Relaxed structures: Pt3Ag on amorphous Al2O3

The learned potential PET-MAD made the oxide and the electrode by melting and quenching. DFT then relaxed the atoms toward forces of 0.1 eV/Å.

A periodic stack of oxide and electrode (Ag20Al58O87Pt58), relaxed in r2SCAN:
223
Lattice="10.5 0 0 0 10.5 0 0 0 28.1383" pbc="T T T"
O 8.556 2.351 0.095
O 8.443 8.281 0.244
O 0.441 6.671 0.272
O 6.012 6.67 0.297
Al 1.212 2.996 0.413
Al 8.082 10.104 0.424
O 4.016 10.186 0.435
O 8.678 5.774 0.474
O 3.003 2.525 0.64
Al 4.338 1.321 0.718
Al 4.756 5.697 1.048
O 1.463 9.418 1.017
O 10.309 3.947 1.074
Al 7.069 7.719 1.182
O 0.592 1.454 1.373
O 3.152 6.326 1.382
O 6.63 9.355 1.462
Al 10.109 5.628 1.652
O 8.247 0.591 1.938
Al 8.888 2.279 1.859
O 5.508 1.427 2.029
O 7.543 3.414 2.412
O 5.445 4.92 2.423
Al 6.588 0.075 2.732
O 7.006 6.934 2.748
Al 1.722 9.471 2.737
O 0.81 6.219 2.858
Al 7.374 5.128 2.998
Al 2.499 6.488 2.993
Al 0.679 1.255 3.162
Al 6.138 2.608 3.191
O 9.095 5.524 3.244
O 9.899 2.477 3.342
O 2.394 0.51 3.353
O 0.128 9.999 3.446
O 2.5 8.14 3.653
O 3.073 5.2 4.023
O 5.694 9.427 3.965
O 6.895 1.267 4.13
Al 4.896 4.938 4.125
O 4.796 3.139 4.221
Al 6.359 7.757 4.162
Al 10.307 6.166 4.366
O 6.747 4.679 4.624
O 5.065 6.653 4.753
O 1.096 1.924 4.999
Al 10.247 3.054 4.977
Al 2.348 0.734 5.144
Al 10.34 9.469 5.109
O 0.518 4.709 5.234
O 0.248 7.692 5.181
O 7.628 7.944 5.271
Al 2.223 8.185 5.508
Al 2.298 4.903 5.63
Al 5.072 10.014 5.554
O 4.004 0.946 5.71
Al 7.614 1.241 5.756
O 8.722 2.724 5.786
O 1.513 9.795 5.766
O 8.976 10.325 5.832
Al 4.603 2.631 5.913
Al 7.451 3.973 6.109
O 3.974 8.715 6.076
O 2.663 6.576 6.254
O 3.338 3.743 6.361
Al 4.449 7.032 6.403
O 6.307 2.608 6.468
Al 7.836 9.105 6.517
O 6.542 10.362 6.489
O 8.177 5.199 7.034
O 5.675 6.572 7.499
Al 7.425 6.484 7.944
O 8.169 8.096 7.864
Ag 1.631 2.837 8.193
Ag 1.054 6.966 8.623
Ag 6.024 1.429 8.799
Ag 9.718 4.366 8.961
Pt 0.203 0.559 9.064
Pt 5.122 5.598 9.434
Pt 9.391 8.71 9.508
Pt 4.038 3.232 9.768
Pt 2.697 1.003 10.037
Pt 8.546 1.845 9.967
Pt 1.923 4.808 10.157
Pt 7.716 5.931 10.251
Pt 1.451 9.067 10.409
Pt 3.152 7.018 10.649
Pt 7.065 9.973 10.591
Pt 6.562 3.523 10.693
Pt 0.559 2.574 10.795
Pt 4.105 9.453 10.779
Pt 10.278 6.411 10.962
Pt 5.793 7.555 11.205
Pt 5.06 1.266 11.389
Pt 9.642 10.397 11.513
Pt 8.958 4.034 11.772
Pt 4.419 5.046 11.883
Pt 8.253 8.007 12.07
Pt 2.957 2.78 12.321
Pt 1.56 0.489 12.508
Pt 7.511 1.524 12.474
Pt 0.985 4.559 12.662
Pt 0.263 8.316 12.834
Pt 6.893 5.549 12.868
Pt 2.815 8.474 12.92
Pt 6.125 9.534 13.088
Pt 10.083 2.032 13.293
Pt 5.472 3.063 13.432
Pt 9.394 6.089 13.637
Pt 4.802 7.096 13.737
Ag 3.944 0.503 13.934
Ag 8.874 9.996 14.109
Pt 8.015 3.488 14.335
Pt 3.394 4.633 14.292
Pt 1.518 6.562 14.447
Pt 7.354 7.58 14.719
Pt 6.636 1.01 14.947
Pt 1.238 9.796 14.869
Ag 1.843 2.094 14.96
Pt 0.057 4.147 15.13
Ag 5.908 5.071 15.446
Pt 5.209 9.053 15.55
Pt 9.921 7.9 15.72
Ag 9.442 1.484 15.902
Pt 4.521 2.572 15.992
Pt 3.76 6.652 16.105
Pt 8.498 5.59 16.249
Pt 3.042 0.225 16.636
Pt 7.798 9.525 16.62
Pt 2.504 4.189 16.731
Pt 7.085 3.006 16.866
Pt 1.775 8.289 16.937
Pt 0.52 5.914 17.297
Pt 5.651 0.552 17.378
Ag 6.388 7.075 17.433
Pt 9.676 3.567 17.623
Ag 10.355 10.087 17.609
Pt 1.394 1.977 17.82
Pt 4.234 8.684 17.996
Ag 4.988 4.632 18.06
Ag 9.051 7.643 18.396
Pt 2.877 6.429 18.533
Ag 8.157 1.162 18.567
Ag 3.968 2.123 18.833
Ag 7.715 5.003 18.811
Ag 6.695 9.287 19.182
Ag 2.152 9.992 19.234
Pt 1.546 4.152 19.263
Pt 10.068 2.522 19.987
Ag 10.018 10.335 20.375
O 1.781 5.965 20.662
O 9.464 7.44 20.726
Ag 1.98 1.742 20.758
O 4.71 4.49 21.029
O 7.727 4.75 21.033
O 5.989 1.837 21.296
O 7.576 9.555 21.342
Al 0.333 6.633 21.433
O 6.402 7.172 21.378
Al 3.165 5.28 21.492
Al 6.236 5.418 21.458
Al 9.082 3.869 21.739
Al 8.101 7.923 21.705
Al 6.574 0.343 21.975
Al 5.281 3.128 22.164
O 10.293 5.144 22.336
O 3.742 6.891 22.35
Al 5.156 8.048 22.354
O 4.937 9.824 22.422
O 0.981 7.663 22.751
O 2.527 4.351 22.95
O 5.856 4.686 23.129
O 8.643 3.223 23.266
O 4.352 2.221 23.407
O 8.675 7.556 23.391
O 7.117 0.719 23.539
Al 4.158 0.384 23.609
Al 0.853 4.707 23.676
Al 2.473 7.079 23.701
O 6.002 7.6 23.843
O 2.447 0.781 24.049
Al 2.658 2.736 24.055
Al 7.944 2.031 24.238
Al 5.476 5.944 24.293
Al 10.302 7.552 24.268
O 0.967 3.146 24.476
O 1.093 6.204 24.62
O 2.873 8.622 24.607
O 0.079 9.325 24.822
O 3.859 6.275 24.904
Al 7.614 7.564 24.875
Al 1.734 9.954 25.011
O 4.923 0.379 25.221
O 9.289 1.356 25.249
Al 5.039 2.111 25.539
O 6.742 2.513 25.503
O 7.689 9.271 25.458
O 3.542 3.068 25.611
O 6.698 6.071 25.593
Al 9.229 10.144 25.726
Al 10.373 2.689 25.799
O 9.253 7.213 25.819
Al 3.887 7.754 25.848
Al 6.152 9.911 26.122
O 9.626 4.129 26.326
O 5.259 8.501 26.457
O 1.848 10.157 26.754
O 0.816 2.005 27.117
Al 6.244 5.472 27.144
O 2.81 7.596 27.244
Al 6.979 2.277 27.331
Al 3.534 3.529 27.344
O 6.962 0.419 27.355
O 5.081 2.221 27.423
O 9.61 10.266 27.474
O 7.07 4.069 27.593
O 4.57 4.94 27.589
Al 9.428 7.072 27.56
O 2.01 4.475 27.673
Al 8.857 4.103 27.858
Al 0.67 0.386 28.01
Al 2.065 6.188 28.017
Al 2.762 9.243 27.968

A periodic stack of oxide and electrode (Ag20Al58O87Pt58), relaxed in r2SCAN:
223
Lattice="10.5 0 0 0 10.5 0 0 0 28.1377" pbc="T T T"
O 9.685 1.269 0.084
O 6.898 2.802 0.334
O 2.213 2.04 0.473
O 6.617 7.893 0.539
O 1.927 10.139 0.55
Al 1.905 8.268 0.764
O 3.836 8.343 0.826
Al 8.027 1.519 0.869
Al 0.099 10.315 0.94
O 4.868 4.003 1.096
Al 6.685 4.509 1.185
O 0.068 3.524 1.305
Al 1.191 5.049 1.466
O 1.92 6.751 1.716
O 0.263 8.65 1.696
Al 2.307 0.966 1.908
O 10.104 5.731 2.131
Al 6.939 7.653 2.3
O 6.377 5.991 2.352
O 0.604 0.775 2.491
O 8.371 1.067 2.482
Al 3.862 3.708 2.527
O 7.7 4.018 2.529
Al 9.435 4.131 2.486
Al 4.233 8.802 2.472
O 2.41 4.663 2.806
Al 10.272 7.354 2.783
O 3.321 2.095 3.016
O 5.931 8.955 3.037
O 3.316 10.195 2.966
O 8.503 7.738 3.158
Al 2.461 6.353 3.439
O 3.866 7.403 3.425
Al 9.742 1.344 3.503
O 9.761 3.124 3.917
O 4.904 4.19 3.891
Al 6.687 4.961 3.901
O 0.942 6.972 4.141
Al 3.753 0.879 4.242
O 5.525 0.873 4.628
O 8.603 5.565 4.678
Al 6.07 9.673 4.725
O 6.321 6.574 4.946
Al 8.157 7.282 4.935
Al 4.622 7.149 5.01
O 9.55 0.591 5.117
O 7.111 3.631 5.111
Al 8.859 3.941 5.238
Al 3.768 4.196 5.319
O 3.417 5.913 5.322
O 7.538 9.04 5.385
O 4.675 8.853 5.549
O 2.258 3.38 5.607
Al 6.158 2.264 5.66
O 9.648 7.907 5.824
O 3.078 0.601 5.88
Al 0.79 7.158 5.938
Al 9.126 9.572 6.036
O 4.623 2.925 6.309
O 1.883 8.438 6.367
O 7.366 1.531 6.638
O 9.762 3.151 6.561
Al 9.103 1.494 6.697
Al 3.28 9.422 6.677
Al 0.966 3.863 6.757
O 0.658 5.59 6.767
Al 3.099 2.049 7.021
Ag 6.696 6.519 7.32
O 9.47 10.474 7.519
O 1.733 2.79 7.913
Ag 6.271 1.358 8.643
Ag 1.116 8.737 8.845
Pt 4.066 8.899 8.905
Ag 6.695 4.139 9.025
Pt 0.224 6.102 9.016
Ag 1.063 0.982 9.098
Ag 3.667 3.896 9.159
Pt 6.672 8.839 9.208
Pt 3.768 0.938 9.348
Pt 8.514 0.222 9.53
Pt 5.323 6.618 9.641
Pt 8.115 6.57 9.592
Pt 2.746 6.652 9.744
Pt 7.986 2.445 11.003
Pt 1.497 4.618 10.975
Pt 6.327 0.151 11.133
Pt 5.31 2.659 11.086
Pt 9.379 4.807 11.115
Pt 0.089 2.288 11.195
Pt 10.417 7.41 11.178
Ag 2.595 9.181 11.216
Pt 10.491 10.099 11.16
Pt 8.048 8.589 11.449
Pt 2.767 2.271 11.495
Pt 6.742 5.3 11.534
Pt 4.103 5.183 11.551
Ag 4.796 7.838 12.421
Pt 2.088 6.543 12.698
Pt 4.19 0.241 12.883
Pt 1.479 0.66 13.103
Ag 9.205 1.174 13.238
Pt 6.467 1.676 13.336
Pt 0.181 3.755 13.375
Pt 8.064 3.943 13.416
Pt 7.36 6.949 13.428
Pt 9.778 8.962 13.424
Pt 5.408 4.1 13.537
Pt 10.04 6.335 13.541
Pt 6.843 9.599 13.545
Pt 2.761 4.008 13.578
Pt 2.36 8.782 13.983
Pt 2.886 6.491 15.213
Ag 5.213 8.083 15.29
Pt 0.188 0.132 15.391
Pt 2.865 0.36 15.375
Pt 5.422 0.423 15.446
Pt 1.45 2.696 15.541
Pt 8.069 5.596 15.539
Pt 8.074 0.564 15.633
Pt 4.092 2.82 15.631
Pt 0.61 5.21 15.647
Pt 8.113 8.312 15.573
Pt 9.323 2.998 15.681
Pt 0.44 7.882 15.655
Pt 6.719 3.065 15.758
Pt 5.149 5.326 15.855
Pt 1.455 9.536 17.527
Pt 4.087 9.7 17.497
Pt 6.723 9.72 17.497
Ag 2.774 4.328 17.57
Pt 9.358 6.824 17.64
Pt 9.359 9.661 17.631
Pt 0.117 1.662 17.715
Pt 4.02 7.07 17.657
Ag 6.712 6.966 17.82
Pt 2.677 1.469 17.931
Pt 7.869 4.316 17.862
Ag 5.344 1.84 18.001
Pt 0.022 4.269 17.985
Pt 1.447 6.812 17.984
Ag 8.001 1.623 18.339
Ag 5.306 4.617 18.622
Ag 5.516 8.711 19.682
Ag 2.659 8.637 19.807
Ag 10.239 8.19 19.857
Ag 9.181 5.516 20.018
Ag 3.008 5.821 19.99
Al 2.668 1.405 20.334
O 4.284 1.971 21.06
O 7.699 8.724 21.094
O 1.994 10.486 21.134
O 7.349 1.304 21.18
O 1.953 2.763 21.387
O 9.775 1.075 21.554
O 9.67 3.916 21.626
O 4.425 4.734 21.559
O 5.059 10.012 21.636
Al 8.681 2.446 21.735
Al 8.414 10.25 21.662
Al 5.657 1.123 21.777
Al 3.569 3.284 21.993
Al 0.593 0.056 22.118
O 5.415 7.41 22.234
Al 7.248 7.453 22.163
Al 0.794 3.758 22.278
O 9.977 9.196 22.382
O 7.149 5.592 22.511
Al 5.351 5.699 22.604
O 1.902 5.031 22.751
Al 4.574 8.88 22.795
O 5.822 1.732 23.433
O 8.129 2.882 23.409
O 8.046 10.461 23.419
Al 8.07 4.636 23.733
O 3.675 3.239 23.795
O 7.848 7.797 23.779
O 3.074 8.961 23.789
O 0.942 0.359 23.877
O 0.539 3.099 23.995
Al 9.114 9.073 24.02
Al 3.02 4.872 24.07
Al 7.512 1.41 24.331
O 4.632 5.673 24.26
O 5.442 9.208 24.309
O 9.471 5.273 24.603
Al 1.585 9.388 24.631
Al 0.3 1.627 24.944
Al 4.861 2.282 24.867
O 0.108 8.474 24.95
Al 0.394 4.438 25.14
Al 6.79 8.433 25.072
O 7.156 4.772 25.3
Al 4.021 9.762 25.298
O 9.146 1.211 25.43
O 1.966 5.241 25.443
O 3.825 1.018 25.512
O 6.408 1.44 25.764
O 8.144 9.291 25.762
Al 5.492 5.383 25.855
O 6.355 7.115 26.214
O 2.409 9.707 26.151
O 4.907 3.666 26.271
O 1.25 1.836 26.402
Al 8.648 4.995 26.374
O 10.074 3.927 26.662
Al 10.427 7.982 26.655
O 5.112 9.345 26.741
Al 8.857 0.112 26.843
O 9.164 6.759 26.868
Al 2.446 5.89 27.047
O 4.189 6.322 27.013
Al 5.89 0.402 27.102
Al 2.651 0.873 27.148
O 1.469 7.383 27.334
Al 7.573 7.011 27.526
O 10.035 9.446 27.52
Al 4.98 7.84 27.689
O 4.574 1.242 27.939
Al 0.709 2.886 27.887
Al 5.178 2.891 27.874
O 7.44 5.286 27.876
O 7.406 0.206 27.951
O 1.816 4.614 28.019

A periodic stack of oxide and electrode (Ag20Al58O87Pt58), relaxed in r2SCAN:
223
Lattice="10.5 0 0 0 10.5 0 0 0 28.5839" pbc="T T T"
O 8.67 8.519 0.004
O 6.431 0.184 0.177
O 0.969 0.827 0.165
O 6.065 7.561 0.348
O 8.622 2.032 0.351
Al 6.985 9.018 0.599
Al 6.848 6.031 0.68
Al 9.748 7.308 0.841
Al 10.153 1.582 1.046
Al 2.479 1.527 1.2
Al 3.82 6.203 1.203
O 5.348 5.166 1.321
Al 2.224 8.806 1.479
Al 7.461 1.037 1.648
O 8.327 6.493 1.66
O 0.766 7.75 1.725
O 3.522 2.847 1.897
O 6.359 2.31 2.097
O 2.527 5.351 2.074
O 3.591 7.804 2.134
O 0.956 2.238 2.205
O 7.277 9.718 2.201
O 2.547 10.467 2.18
Al 5.194 3.555 2.26
O 9.228 0.966 2.445
Al 1.351 6.286 3.071
Al 2.739 3.766 3.231
O 10.226 5.605 3.313
Al 8.508 6.022 3.377
Al 10.421 1.567 3.576
O 4.441 4.264 3.782
O 7.511 4.676 3.841
Al 7.191 9.123 3.844
Al 2.55 0.417 3.913
Al 3.861 8.032 3.948
O 8.329 7.701 4.085
O 1.897 7.581 4.205
O 5.725 8.142 4.167
O 2.952 2.082 4.337
O 1.772 4.768 4.341
O 0.838 0.303 4.479
O 10.052 2.878 4.614
O 3.614 9.716 4.609
O 7.45 0.052 4.801
Al 0.084 4.616 4.892
Al 6.931 3.979 5.327
Al 4.278 5.108 5.33
O 4.015 6.819 5.279
O 5.742 2.516 5.498
O 9.391 5.79 5.682
Al 3.974 2.357 5.79
Al 5.736 7.298 5.805
Al 8.859 7.471 5.756
O 5.963 5.404 5.93
Al 1.469 7.633 5.948
Al 7.012 1.258 5.955
O 10.289 8.444 6.038
Al 0.47 10.099 6.132
O 8.049 2.78 6.234
Al 9.821 2.522 6.397
O 3.438 3.962 6.408
Al 3.691 9.797 6.43
O 0.497 3.836 6.632
O 7.339 7.876 6.587
O 2.01 9.246 6.611
O 3.711 0.985 6.829
O 10.198 0.915 6.942
O 4.997 8.696 6.851
O 1.699 6.267 6.961
Al 1.967 4.571 7.341
O 6.763 0.333 7.411
Al 6.544 9.126 7.681
Ag 9.068 5.198 7.801
Ag 2.995 1.251 9.098
Ag 5.95 1.573 9.054
Ag 1.716 6.903 9.296
Pt 9.875 1.204 9.497
Pt 7.122 5.9 9.54
Pt 4.444 6.345 9.498
Pt 8.023 3.292 9.616
Pt 0.058 3.785 9.642
Pt 2.796 4.191 9.677
Pt 3.759 8.894 9.667
Ag 9.049 9.024 9.742
Pt 1.179 9.586 9.701
Pt 6.379 8.359 9.954
Pt 5.436 3.986 10.175
Pt 9.641 6.329 10.199
Pt 5.374 10.405 11.119
Pt 1.397 2.236 11.308
Pt 3.974 2.316 11.525
Pt 1.161 5.207 11.526
Pt 2.8 10.253 11.737
Pt 9.25 2.33 11.824
Pt 7.823 4.744 11.841
Pt 5.681 6.35 11.859
Pt 0.644 7.796 11.885
Pt 6.575 2.266 11.959
Pt 3.328 7.484 11.995
Pt 0.069 10.4 11.968
Ag 8.227 7.773 12.139
Ag 7.858 10.382 12.235
Pt 3.539 4.778 12.398
Pt 9.89 5.836 13.26
Pt 5.802 8.654 13.426
Pt 4.712 0.73 13.502
Pt 0.903 3.469 13.565
Pt 1.926 1.021 13.876
Pt 7.069 6.111 14.003
Pt 8.45 3.64 14.086
Ag 5.466 3.818 14.134
Pt 9.677 1.147 14.203
Pt 2.956 9.029 14.152
Pt 0.134 9.097 14.338
Pt 4.315 6.543 14.361
Pt 6.981 1.503 14.734
Pt 1.536 6.78 14.677
Pt 7.923 9.522 15.018
Pt 2.831 4.425 15.104
Pt 9.101 7.172 15.451
Pt 3.851 1.983 15.61
Pt 10.441 4.774 15.711
Pt 5.213 10.02 15.857
Pt 1.128 2.335 16.021
Pt 6.291 7.544 16.124
Pt 7.593 5.093 16.418
Pt 2.379 10.332 16.395
Pt 8.888 2.592 16.485
Pt 3.558 7.891 16.643
Pt 10.019 0.111 16.675
Pt 5.99 2.99 16.834
Pt 4.763 5.404 16.879
Pt 0.727 8.196 16.895
Pt 1.927 5.826 17.365
Ag 7.174 0.578 17.559
Pt 3.063 3.416 17.801
Ag 8.301 8.571 17.77
Pt 9.631 6.092 17.919
Ag 4.413 1.004 18.265
Pt 0.4 3.736 18.281
Pt 1.522 1.285 18.474
Ag 5.508 8.878 18.482
Ag 8.133 3.867 18.839
Ag 6.82 6.385 18.844
Ag 2.727 9.2 18.965
Ag 9.344 1.476 19.09
Ag 10.479 9.419 19.172
Ag 5.329 3.928 19.292
Ag 3.867 6.481 19.28
Ag 0.985 6.561 19.805
Al 8.113 2.407 21.275
O 6.672 3.399 21.292
O 2.551 9.552 21.415
O 7.098 0.572 21.506
O 7.151 6.305 21.512
O 9.942 6.634 21.472
O 10.187 9.589 21.541
O 3.377 6.574 21.653
O 4.543 1.422 21.781
O 5.288 8.804 21.842
O 1.333 1.75 21.899
O 9.271 3.808 21.875
Al 8.664 5.498 21.91
Al 3.528 8.267 22.043
Al 1.182 10.428 22.008
Al 8.602 10.355 22.021
Al 5.577 0.049 22.233
Al 5.313 3.023 22.215
O 3.648 3.737 22.171
Al 6.67 7.737 22.335
O 9.198 1.442 22.438
Al 2.99 2.089 22.355
Al 9.85 8.047 22.434
O 8.161 8.729 22.627
Al 10.441 2.71 22.713
Al 2.971 5.282 22.785
O 1.295 4.995 23.17
O 8.811 5.851 23.721
O 1.034 10.204 23.742
O 3.236 8.182 23.803
O 5.585 2.881 23.943
O 0.36 7.69 23.863
O 5.52 0.027 24.005
O 3.088 1.521 24.02
O 6.208 7.371 24.029
Al 0.129 5.922 24.089
O 4.048 5.509 24.288
O 0.417 2.569 24.395
Al 4.493 7.211 24.635
Al 1.658 8.681 24.745
Al 1.589 1 24.849
Al 4.701 1.539 24.856
Al 7.496 6.357 24.887
Al 5.129 4.224 25.071
O 6.483 5.14 25.518
Al 5.817 9.648 25.605
O 0.239 5.306 25.741
O 2.241 10.026 25.847
O 4.105 3.057 25.905
Al 0.44 3.415 26.029
O 2.031 7.349 26.067
O 4.68 8.236 26.097
O 7.413 9.353 26.079
O 8.575 6.917 26.19
O 5.052 0.569 26.323
O 1.45 1.851 26.433
O 10.361 9.434 26.665
O 9.345 3.614 26.82
Al 8.815 8.662 26.782
Al 2.872 2.752 27.085
Al 9.243 5.461 27.056
O 1.824 4.165 27.197
Al 1.537 5.949 27.174
Al 3.256 8.038 27.185
Al 1.259 10.228 27.346
O 6.317 2.724 27.532
Al 7.902 3.236 27.85
Al 5.399 1.323 27.886
O 10.473 6.259 28.127
O 7.826 5.021 28.167
O 3.123 6.516 28.154
O 3.582 1.655 28.288
O 2.429 9.137 28.319

A periodic stack of oxide and electrode (Ag20Al58O87Pt58), relaxed in r2SCAN:
223
Lattice="10.5 0 0 0 10.5 0 0 0 27.943" pbc="T T T"
O 8.641 5.448 0.006
O 7.971 10.47 0.214
Al 4.643 4.799 0.471
O 7.877 2.411 0.635
Al 7.401 6.676 0.625
O 5.085 3.034 0.749
O 5.662 6.133 0.814
O 2.942 5.117 0.98
O 3.56 8.136 1.066
O 4.321 0.364 1.15
Al 1.97 7.199 1.208
O 0.466 6.044 1.308
Al 2.712 9.82 1.258
Al 0.53 1.817 1.351
O 6.673 8.221 1.573
O 1.44 3.26 1.699
Al 8.23 0.582 1.836
Al 6.617 2.829 1.762
O 1.26 8.791 1.839
O 1.891 0.806 1.975
Al 5.04 7.62 2.005
O 8.26 6.49 2.235
O 9.672 1.529 2.427
O 8.963 9.521 2.428
O 6.644 1.144 2.51
Al 1.933 4.826 2.535
Al 9.893 6.017 2.723
Al 5.098 0.342 2.777
Al 7.915 8.172 2.814
O 6.56 4.115 2.873
O 2.398 6.563 2.934
Al 2.513 2.129 3.109
Al 0.065 9.028 3.117
O 4.888 9.134 3.18
O 3.138 3.809 3.451
O 5.018 6.582 3.614
O 0.394 4.897 3.679
O 4.013 1.33 3.766
O 9.839 7.501 3.753
Al 10.11 1.22 4.103
Al 6.298 5.308 4.091
O 1.191 2.008 4.3
Al 3.202 6.986 4.479
O 7.338 8.288 4.495
O 0.146 10.076 4.491
O 8.507 0.821 4.788
Al 5.645 8.813 4.782
Al 3.694 4.09 5.101
O 7.715 5.812 5.061
O 1.881 8.07 5.172
O 5.773 0.004 5.268
Al 8.772 7.206 5.253
Al 0.823 4.977 5.419
O 2.629 5.481 5.443
O 5.394 4.48 5.462
Al 4.345 1.208 5.604
O 4.267 8.104 5.701
Al 7.164 1.124 5.967
O 3.224 2.683 5.981
Al 9.433 10.28 6.029
Al 1.626 1.877 6.061
O 10.334 6.25 6.09
O 2.896 0.289 6.183
O 8.018 2.894 6.328
O 9.472 8.529 6.289
O 0.602 3.54 6.393
Al 0.59 7.8 6.372
Al 2.842 9.055 6.377
O 0.002 1.177 6.51
O 5.685 2.028 6.474
Al 6.419 3.591 6.806
Al 9.644 2.715 7.096
O 8.089 0.177 7.167
Ag 7.108 6.292 7.213
Ag 4.384 5.842 7.491
O 1.553 8.628 7.571
Ag 8.627 8.252 8.911
Pt 8.711 0.362 9.167
Pt 6.325 4.282 9.154
Ag 3.525 1.636 9.295
Pt 8.801 3.023 9.329
Ag 8.848 5.655 9.265
Ag 0.882 4.432 9.386
Pt 0.754 9.53 9.364
Pt 0.777 1.708 9.576
Pt 6.114 6.958 9.566
Pt 3.55 9.47 9.595
Pt 6.199 9.596 9.572
Pt 6.342 1.694 9.684
Pt 3.584 4.281 9.652
Pt 3.393 6.891 9.706
Pt 10.064 8.096 11.351
Pt 10.096 0.217 11.478
Pt 2.21 0.335 11.62
Pt 4.86 2.929 11.599
Pt 2.147 8.173 11.598
Pt 7.483 8.225 11.592
Pt 4.843 0.331 11.669
Pt 7.517 0.357 11.717
Pt 10.128 2.911 11.677
Pt 2.184 5.526 11.745
Pt 10.068 5.538 11.664
Pt 4.793 5.561 11.686
Pt 7.43 5.572 11.7
Pt 4.812 8.195 11.71
Pt 2.249 2.918 11.8
Pt 7.501 3.006 11.816
Pt 1.002 6.843 13.671
Pt 6.016 6.839 13.72
Pt 3.582 9.492 13.747
Pt 0.966 9.577 13.655
Pt 8.857 9.652 13.734
Pt 3.638 1.793 13.793
Pt 9.056 1.87 13.804
Pt 0.632 4.132 13.767
Pt 5.614 4.196 13.764
Ag 8.784 6.918 13.783
Pt 6.225 9.519 13.778
Pt 6.329 1.645 13.884
Ag 8.276 4.397 14.377
Ag 3.362 5.603 14.529
Pt 2.352 0.402 15.732
Pt 10.302 0.548 15.666
Pt 2.35 8.01 15.684
Pt 10.26 8.229 15.732
Ag 2.363 3.173 15.757
Pt 4.995 8.121 15.754
Pt 7.614 8.442 15.826
Pt 5.008 0.321 15.89
Pt 5.398 2.894 16.013
Pt 5.928 5.511 15.986
Ag 7.737 0.988 16.175
Ag 9.857 3.203 16.239
Ag 0.889 5.578 16.151
Pt 8.751 6.13 16.701
Pt 3.766 6.574 17.53
Pt 7.49 3.953 17.588
Pt 3.536 9.316 17.704
Pt 0.879 9.796 17.747
Pt 6.528 7.109 17.934
Ag 3.46 1.745 18.041
Pt 6.417 9.684 17.957
Pt 4.869 4.224 18.193
Pt 2.296 4.435 18.191
Pt 6.224 1.787 18.34
Ag 0.77 2.018 18.252
Pt 9.053 8.408 18.255
Ag 1.183 7.155 18.413
Ag 10.073 4.632 18.624
Ag 8.883 0.579 18.684
Ag 6.753 5.339 19.842
Ag 4.726 10.377 19.877
O 9.203 5.902 20.424
Al 9.603 7.638 20.629
O 10.398 0.483 20.87
O 2.821 0.152 21.163
O 0.873 8.099 21.245
Al 1.169 9.91 21.321
O 7.652 1.591 21.478
Al 9.088 4.75 21.712
Al 9.335 1.481 21.774
O 9.996 3.187 21.826
O 7.29 4.31 21.835
O 4.812 2.721 21.865
O 8.6 8.268 21.872
Al 3.422 1.562 21.989
Al 6.565 2.703 22.181
O 5.986 7.083 22.198
O 2.431 2.991 22.343
O 0.601 5.564 22.287
Al 1.774 6.959 22.489
Al 0.961 3.853 22.594
O 3.181 5.637 22.641
O 3.279 8.084 22.719
Al 7.179 8.339 22.821
Al 3.941 4.023 22.857
Al 7.004 5.756 23.099
Al 4.484 6.778 23.177
O 1.31 10.1 23.155
O 8.771 5.469 23.312
O 6.663 9.837 23.445
O 3.87 0.703 23.539
O 9.285 0.859 23.513
O 5.452 4.948 23.497
Al 3.009 9.635 23.486
O 6.461 2.04 23.942
Al 7.578 0.625 24.082
Al 10.318 5.816 24.13
O 1.012 7.194 24.23
Al 0.216 0.271 24.35
O 0.556 4.132 24.28
O 7.221 7.235 24.275
Al 4.818 1.753 24.633
O 4.067 3.337 24.563
O 4.648 6.679 25.038
O 2.981 9.052 25.171
O 0.858 1.664 25.298
Al 4.878 4.854 25.321
Al 0.135 3.254 25.707
Al 6.268 7.221 25.749
Al 1.406 8.193 25.698
O 7.878 0.37 25.83
O 9.639 5.779 25.774
O 0.466 9.738 25.776
O 6.556 5.199 26.02
O 8.893 3.078 26.127
O 4.666 0.976 26.262
Al 8.244 4.778 26.365
O 5.607 8.954 26.374
Al 4.045 9.728 26.396
Al 1.292 0.696 26.764
O 3.936 4.506 26.817
Al 7.266 9.476 26.927
O 0.796 4.268 27.036
O 7.543 7.693 27.032
Al 8.541 1.515 27.193
O 1.244 7.212 27.202
Al 10.443 5.872 27.443
O 2.555 10.076 27.416
O 2.543 2.156 27.457
O 10.395 1.304 27.729
Al 2.356 3.912 27.689
Al 4.197 1.67 27.88
